Relaxed structures from a DFT study of these cases:
- HfCl4 adsorbed on a full inhibitor layer of butylamine (bound by BuNH2 → C4H11N*; 1.7 per nm²) on amorphous Si3N4 with 4.3 NH2 and 4.3 NH per nm²
- the reaction [C4H11N]* + HfCl4 → [C4H11N]·HfCl4* at a full inhibitor layer of butylamine (bound by BuNH2 → C4H11N*; 1.7 per nm²) on amorphous Si3N4 with 4.3 NH2 and 4.3 NH per nm²
- the reaction N-H* + HfCl4 → N-HfCl3* + HCl at a full inhibitor layer of butylamine (bound by BuNH2 → C4H11N*; 1.7 per nm²) on amorphous Si3N4 with 4.3 NH2 and 4.3 NH per nm²
- HfCl4 adsorbed on a full inhibitor layer of butylamine (bound by BuNH2 → C4H11N*; 1.7 per nm²), less one molecule per cell, on amorphous Si3N4 with 4.3 NH2 and 4.3 NH per nm²
- the reaction N-H* + HfCl4 → N-HfCl3* + HCl at a full inhibitor layer of butylamine (bound by BuNH2 → C4H11N*; 1.7 per nm²), less one molecule per cell, on amorphous Si3N4 with 4.3 NH2 and 4.3 NH per nm²
- the reaction [C4H11N]* + HfCl4 → [C4H11N]·HfCl4 at a full inhibitor layer of butylamine (bound by BuNH2 → C4H11N*; 1.7 per nm²), less one molecule per cell, on amorphous Si3N4 with 4.3 NH2 and 4.3 NH per nm²

They can include metastable forms and reference structures, such as a clean host or a free molecule. Learned potentials proposed many of the starting structures, and made any amorphous part.

A slab (H28N46Si31), relaxed in r2SCAN+rVV10 with the first 39 atoms held:
105
Lattice="10.7284 0 0 0.5929 10.8538 0 0 0 25" pbc="T T F"
H 2.188 4.547 6
H 5.754 2.33 6.18
H 10.494 4.261 6.169
H 3.997 7.335 6.398
H 6.981 8.052 6.418
H 3.483 2.948 6.589
H 6.258 10.457 6.727
H 5.228 4.859 6.786
Si 1.007 4.577 6.898
H 1.956 8.568 7.009
H 10.335 1.802 7.179
N 3.734 6.919 7.282
Si 5.192 1.868 7.478
N 3.711 2.662 7.536
N 8.811 6.255 7.483
H 2.967 10.382 7.474
N 5.474 0.144 7.553
H 8.732 0.884 7.606
H 11.187 8.916 7.608
N 0.959 6.191 7.706
Si 7.428 7.49 7.714
N 8.138 0.096 7.828
Si 4.791 5.75 7.882
Si 2.231 7.385 7.867
N 10.335 8.554 8.019
N 1.193 3.546 8.275
Si 10.277 6.88 8.401
N 3.258 10.443 8.433
Si 10.619 2.415 8.501
N 6.178 6.616 8.522
Si 6.697 0.455 8.707
N 6.376 2.136 8.839
Si 2.889 3.427 8.774
Si 9.291 9.658 8.783
Si 8.696 4.95 8.914
N 7.897 8.588 8.904
N 9.094 3.269 8.985
N 3.942 4.813 9.137
N 2.371 7.853 9.543
Si 2.207 0.775 9.623
N 0.486 1.082 9.578
Si 3.509 9.25 9.631
Si 7.54 2.991 9.786
N 9.806 5.957 9.782
N 7.295 4.714 9.944
N 3.049 2.241 10.013
N 5.032 8.665 10.042
Si 6.714 8.973 10.105
Si 6.455 6.213 10.222
N 7.024 10.662 10.283
N 9.591 10.414 10.41
Si 3.955 5.049 10.837
N 3.309 10.518 10.828
Si 10.524 0.117 10.963
Si 1.965 7.04 11.122
N 8.098 2.129 11.186
N 5.04 6.255 11.225
N 7.067 7.633 11.177
Si 7.725 0.371 11.291
N 2.334 5.308 11.314
Si 10.017 5.666 11.436
N 4.649 3.71 11.618
Si 4.749 7.911 11.636
Si 3.603 2.406 11.653
N 10.546 4.033 11.741
N 11.1 6.945 11.818
N 0.872 9.535 11.772
N 3.065 7.963 12.148
Si 9.529 2.648 12.17
N 10.55 1.25 12.299
Si 4.188 10.577 12.321
N 4.519 1.143 12.391
H 5.164 3.965 12.45
Si 1.43 4.209 12.386
N 8.681 5.838 12.486
N 2.202 2.668 12.624
Si 7.838 7.292 12.691
Si 10.633 8.385 12.651
N 5.189 9.22 12.725
H 6.16 9.525 12.791
N 7.241 0.225 12.917
H 8.333 5.007 12.95
Si 2.104 9.236 12.945
N 9.004 8.491 13.021
Si 6.024 1.276 13.14
Si 1.279 1.343 13.326
H 8.668 9.407 13.335
N 2.843 10.719 13.399
N 8.908 3.057 13.75
N 1.252 4.805 14.011
N 6.715 7.041 13.969
N 0.959 8.59 14.029
H 0.835 5.726 14.074
H 6.008 7.74 14.154
H 8.755 2.206 14.285
N 6.007 2.496 14.275
H 9.584 3.618 14.26
H 6.854 2.996 14.513
H 5.15 2.934 14.573
H 2.105 4.803 14.558
H 7.14 6.758 14.842
H 1.114 7.93 14.773
N 0.97 1.767 14.944
H 0.749 2.726 15.168
H 0.55 1.103 15.576

A molecule (C4Cl4H11HfN), relaxed in r2SCAN+rVV10:
21
C4Cl4H11HfN
C 0.594 -1.357 2.071
C 0.18 -2.01 0.757
C 0.912 -1.454 -0.464
C 0.773 0.05 -0.657
N -0.636 0.497 -0.801
H 1.674 -1.424 2.216
H 0.324 -0.299 2.111
H 0.113 -1.845 2.919
H 0.368 -3.085 0.807
H -0.905 -1.917 0.622
H 0.564 -1.968 -1.367
H 1.98 -1.675 -0.376
H 1.194 0.594 0.189
H 1.305 0.376 -1.55
H -1.172 0.157 -0.006
H -1.048 0.04 -1.612
Hf -1.166 2.809 -0.957
Cl 0.229 2.703 -2.832
Cl -1.747 5.071 -1.093
Cl -3.316 1.898 -1.165
Cl -0.222 2.839 1.188
